Relaxed structures from a DFT study of these cases:
- a parallel bilayer of WSe2 in AbA BcB stacking; at -1% biaxial strain, sites lettered from the bottom, anions in capitals
- a parallel bilayer of WSe2 midway between AbA BcB and AbA CaC stacking; at -1% biaxial strain, sites lettered from the bottom, anions in capitals
- a parallel bilayer of WSe2 in AbA AbA stacking; at -1% biaxial strain, sites lettered from the bottom, anions in capitals
- a parallel bilayer of WSe2 sliding from AbA BcB to AbA CaC stacking; at -1% biaxial strain, sites lettered from the bottom, anions in capitals
- a parallel bilayer of WSe2 with its upper layer shifted 1/6 of the cell's long diagonal from AbA AbA stacking; at -1% biaxial strain, sites lettered from the bottom, anions in capitals
- a parallel bilayer of WSe2 with its upper layer shifted 5/12 of the cell's long diagonal from AbA AbA stacking; at -1% biaxial strain, sites lettered from the bottom, anions in capitals

They can include metastable forms, forms that only their symmetry keeps from distorting, and reference structures, such as a clean host or a free molecule. Many lattices were held, and may come from another functional.

A free-standing sheet (4 Se and 2 W atoms), relaxed in r2SCAN+rVV10:
6
Lattice="2.832 -1.6351 0 2.832 1.6351 0 0 0 24" pbc="T T F"
Se 0 0 6.705
W 1.888 0 8.384
Se 0 0 10.064
Se 0 0 13.936
W 1.888 0 15.616
Se 0 0 17.295

A free-standing sheet (4 Se and 2 W atoms), relaxed in r2SCAN+rVV10 with the layers' lateral shift held:
6
Lattice="2.832 -1.6351 0 2.832 1.6351 0 0 0 24" pbc="T T F"
Se 0.003 0 6.824
W 1.888 0 8.503
Se 5.661 0 10.183
Se 0.947 0 13.817
W 2.832 0 15.497
Se 0.942 0 17.176

A free-standing sheet (4 Se and 2 W atoms), relaxed in r2SCAN+rVV10:
6
Lattice="2.832 -1.6351 0 2.832 1.6351 0 0 0 24" pbc="T T F"
Se 0 0 6.988
W 1.888 0 8.667
Se 0 0 10.348
Se 1.888 0 13.653
W 3.776 0 15.332
Se 1.888 0 17.012

A free-standing sheet (4 Se and 2 W atoms), relaxed in r2SCAN+rVV10 with the layers' lateral shift held:
6
Lattice="2.832 -1.6351 0 2.832 1.6351 0 0 0 24" pbc="T T F"
Se 5.663 0 6.964
W 1.888 0 8.643
Se 0.001 0 10.323
Se 2.359 0 13.677
W 4.248 0 15.357
Se 2.361 0 17.036

A free-standing sheet (4 Se and 2 W atoms), relaxed in r2SCAN+rVV10 with the layers' lateral shift held:
6
Lattice="2.832 -1.6351 0 2.832 1.6351 0 0 0 24" pbc="T T F"
Se 0 0 6.943
W 1.888 0 8.622
Se 0 0 10.302
Se 2.832 0 13.698
W 4.72 0 15.378
Se 2.832 0 17.057

A free-standing sheet (2 Se and 1 W atoms), relaxed in r2SCAN+rVV10:
3
Lattice="2.832 -1.6351 0 2.832 1.6351 0 0 0 24" pbc="T T F"
Se 0 0 10.321
W 1.888 0 12
Se 0 0 13.679

A free-standing sheet (2 Se and 1 W atoms), relaxed in r2SCAN+rVV10:
3
Lattice="2.8122 -1.6351 0 2.8122 1.6351 0 0 0 18" pbc="T T F"
Se 5.624 0 7.317
W 1.876 0 9
Se 5.624 0 10.683

A free-standing sheet (2 Se and 1 W atoms), relaxed in r2SCAN+rVV10:
3
Lattice="2.8518 -1.6351 0 2.8518 1.6351 0 0 0 18" pbc="T T F"
Se 0.001 0 7.325
W 1.9 0 9
Se 0.001 0 10.675

A free-standing sheet (4 Se and 2 W atoms), relaxed in rev-vdW-DF2:
6
Lattice="2.8284 -1.633 0 2.8284 1.633 0 0 0 24" pbc="T T F"
Se 0 0 6.704
W 1.886 0 8.402
Se 0 0 10.103
Se 0 0 13.897
W 1.886 0 15.598
Se 0 0 17.296

A free-standing sheet (4 Se and 2 W atoms), relaxed in rev-vdW-DF2 with the layers' lateral shift held:
6
Lattice="2.8284 -1.633 0 2.8284 1.633 0 0 0 24" pbc="T T F"
Se 0.003 0 6.822
W 1.886 0 8.521
Se 5.654 0 10.222
Se 0.946 0 13.779
W 2.828 0 15.479
Se 0.94 0 17.178

A free-standing sheet (4 Se and 2 W atoms), relaxed in rev-vdW-DF2:
6
Lattice="2.8284 -1.633 0 2.8284 1.633 0 0 0 24" pbc="T T F"
Se 0 0 7
W 1.886 0 8.699
Se 0 0 10.4
Se 1.886 0 13.601
W 3.771 0 15.301
Se 1.886 0 17

A free-standing sheet (4 Se and 2 W atoms), relaxed in rev-vdW-DF2 with the layers' lateral shift held:
6
Lattice="2.8284 -1.633 0 2.8284 1.633 0 0 0 24" pbc="T T F"
Se 5.655 0 6.968
W 1.886 0 8.666
Se 0.002 0 10.367
Se 2.356 0 13.633
W 4.243 0 15.333
Se 2.358 0 17.032

A free-standing sheet (4 Se and 2 W atoms), relaxed in rev-vdW-DF2 with the layers' lateral shift held:
6
Lattice="2.8284 -1.633 0 2.8284 1.633 0 0 0 24" pbc="T T F"
Se 0 0 6.944
W 1.886 0 8.643
Se 0 0 10.343
Se 2.829 0 13.657
W 4.714 0 15.357
Se 2.828 0 17.056

A free-standing sheet (2 Se and 1 W atoms), relaxed in rev-vdW-DF2:
3
Lattice="2.8284 -1.633 0 2.8284 1.633 0 0 0 24" pbc="T T F"
Se 0 0 10.301
W 1.886 0 12
Se 0 0 13.699

A free-standing sheet (2 Se and 1 W atoms), relaxed in rev-vdW-DF2:
3
Lattice="2.8086 -1.633 0 2.8086 1.633 0 0 0 18" pbc="T T F"
Se 5.616 0 7.297
W 1.874 0 9
Se 5.616 0 10.703

A free-standing sheet (2 Se and 1 W atoms), relaxed in rev-vdW-DF2:
3
Lattice="2.8482 -1.633 0 2.8482 1.633 0 0 0 18" pbc="T T F"
Se 0.001 0 7.306
W 1.897 0 9
Se 0.001 0 10.694

A free-standing sheet (4 Se and 2 W atoms), relaxed in optB86b-vdW:
6
Lattice="2.8264 -1.6318 0 2.8264 1.6318 0 0 0 24" pbc="T T F"
Se 0 0 6.7
W 1.884 0 8.399
Se 0 0 10.1
Se 0 0 13.9
W 1.884 0 15.601
Se 0 0 17.3

A free-standing sheet (4 Se and 2 W atoms), relaxed in optB86b-vdW with the layers' lateral shift held:
6
Lattice="2.8264 -1.6318 0 2.8264 1.6318 0 0 0 24" pbc="T T F"
Se 0.003 0 6.815
W 1.885 0 8.515
Se 5.65 0 10.216
Se 0.945 0 13.784
W 2.826 0 15.485
Se 0.94 0 17.185

A free-standing sheet (4 Se and 2 W atoms), relaxed in optB86b-vdW:
6
Lattice="2.8264 -1.6318 0 2.8264 1.6318 0 0 0 24" pbc="T T F"
Se 0 0 6.992
W 1.884 0 8.691
Se 0 0 10.393
Se 1.884 0 13.608
W 3.769 0 15.308
Se 1.884 0 17.008

A free-standing sheet (4 Se and 2 W atoms), relaxed in optB86b-vdW with the layers' lateral shift held:
6
Lattice="2.8264 -1.6318 0 2.8264 1.6318 0 0 0 24" pbc="T T F"
Se 5.651 0 6.961
W 1.884 0 8.66
Se 0.001 0 10.362
Se 2.354 0 13.639
W 4.24 0 15.34
Se 2.356 0 17.039

A free-standing sheet (4 Se and 2 W atoms), relaxed in optB86b-vdW with the layers' lateral shift held:
6
Lattice="2.8264 -1.6318 0 2.8264 1.6318 0 0 0 24" pbc="T T F"
Se 0 0 6.936
W 1.884 0 8.635
Se 0 0 10.336
Se 2.827 0 13.664
W 4.711 0 15.365
Se 2.826 0 17.064

A free-standing sheet (2 Se and 1 W atoms), relaxed in optB86b-vdW:
3
Lattice="2.8264 -1.6318 0 2.8264 1.6318 0 0 0 24" pbc="T T F"
Se 0 0 10.301
W 1.884 0 12
Se 0 0 13.699

A free-standing sheet (2 Se and 1 W atoms), relaxed in optB86b-vdW:
3
Lattice="2.8066 -1.6318 0 2.8066 1.6318 0 0 0 18" pbc="T T F"
Se 5.612 0 7.296
W 1.873 0 9
Se 5.612 0 10.704

A free-standing sheet (2 Se and 1 W atoms), relaxed in optB86b-vdW:
3
Lattice="2.8462 -1.6318 0 2.8462 1.6318 0 0 0 18" pbc="T T F"
Se 0.001 0 7.305
W 1.896 0 9
Se 0.001 0 10.695

A free-standing sheet (4 Se and 2 W atoms), relaxed in LDA:
6
Lattice="2.7885 -1.61 0 2.7885 1.61 0 0 0 24" pbc="T T F"
Se 0 0 6.724
W 1.859 0 8.407
Se 0 0 10.092
Se 0 0 13.908
W 1.859 0 15.593
Se 0 0 17.276

A free-standing sheet (4 Se and 2 W atoms), relaxed in LDA with the layers' lateral shift held:
6
Lattice="2.7885 -1.61 0 2.7885 1.61 0 0 0 24" pbc="T T F"
Se 0.002 0 6.863
W 1.859 0 8.547
Se 5.575 0 10.232
Se 0.931 0 13.768
W 2.788 0 15.453
Se 0.928 0 17.137

A free-standing sheet (4 Se and 2 W atoms), relaxed in LDA:
6
Lattice="2.7885 -1.61 0 2.7885 1.61 0 0 0 24" pbc="T T F"
Se 0 0 7.082
W 1.859 0 8.765
Se 0 0 10.451
Se 1.859 0 13.549
W 3.718 0 15.234
Se 1.859 0 16.918

A free-standing sheet (4 Se and 2 W atoms), relaxed in LDA with the layers' lateral shift held:
6
Lattice="2.7885 -1.61 0 2.7885 1.61 0 0 0 24" pbc="T T F"
Se 5.575 0 7.043
W 1.859 0 8.726
Se 0.002 0 10.412
Se 2.323 0 13.589
W 4.183 0 15.274
Se 2.325 0 16.957

A free-standing sheet (4 Se and 2 W atoms), relaxed in LDA with the layers' lateral shift held:
6
Lattice="2.7885 -1.61 0 2.7885 1.61 0 0 0 24" pbc="T T F"
Se -0.001 0 7.011
W 1.859 0 8.695
Se 0.001 0 10.38
Se 2.789 0 13.62
W 4.648 0 15.305
Se 2.788 0 16.989

A free-standing sheet (2 Se and 1 W atoms), relaxed in LDA:
3
Lattice="2.7885 -1.61 0 2.7885 1.61 0 0 0 24" pbc="T T F"
Se 0 0 10.317
W 1.859 0 12
Se 0 0 13.683

A free-standing sheet (2 Se and 1 W atoms), relaxed in LDA:
3
Lattice="2.769 -1.61 0 2.769 1.61 0 0 0 18" pbc="T T F"
Se 5.537 0 7.312
W 1.848 0 9
Se 5.537 0 10.688

A free-standing sheet (2 Se and 1 W atoms), relaxed in LDA:
3
Lattice="2.8081 -1.61 0 2.8081 1.61 0 0 0 18" pbc="T T F"
Se 0.001 0 7.321
W 1.87 0 9
Se 0.001 0 10.679

A free-standing sheet (4 Se and 2 W atoms), relaxed in r2SCAN+rVV10 with the layers' lateral shift held:
6
Lattice="2.832 -1.6351 0 2.832 1.6351 0 0 0 24" pbc="T T F"
Se 2.832 1.632 6.889
W 1.888 0 8.568
Se 2.832 -1.632 10.249
Se 2.832 0.406 13.751
W 4.72 0.409 15.432
Se 2.832 0.412 17.111
